Relaxed crystal structures

Na2VSiO5 (P4/nmm), relaxed in r2SCAN+U:
{"group": "P4/nmm", "origin": 2, "cell": {"a": 6.399, "c": 5.112}, "sites": [["Na", "4e", 0, 0, 0.5], ["V", "2c", 0.25, 0.25, 0.0581], ["Si", "2a", 0.75, 0.25, 0], ["O", "8i", 0.25, 0.5419, 0.1851], ["O", "2c", 0.25, 0.25, 0.7364]]}

V3SiO6 (P-1), relaxed in r2SCAN+U:
{"group": "P-1", "cell": {"a": 5.021, "b": 8.416, "c": 5.329, "alpha": 121.38, "beta": 90.51, "gamma": 90.08}, "sites": [["Si", "2i", -0.0009, 0.3467, 0.0316], ["V", "2i", 0.5011, 0.8393, 0.0455], ["V", "2i", -0.006, 0.1553, 0.4392], ["V", "2i", 0.4997, 0.6448, 0.4585], ["O", "2i", 0.2809, 0.26, 0.7673], ["O", "2i", 0.8654, 0.4246, 0.7833], ["O", "2i", 0.8626, 0.1161, 0.7638], ["O", "2i", 0.8299, 0.7377, 0.7729], ["O", "2i", 0.3518, 0.9085, 0.751], ["O", "2i", 0.3012, 0.6059, 0.7814]]}
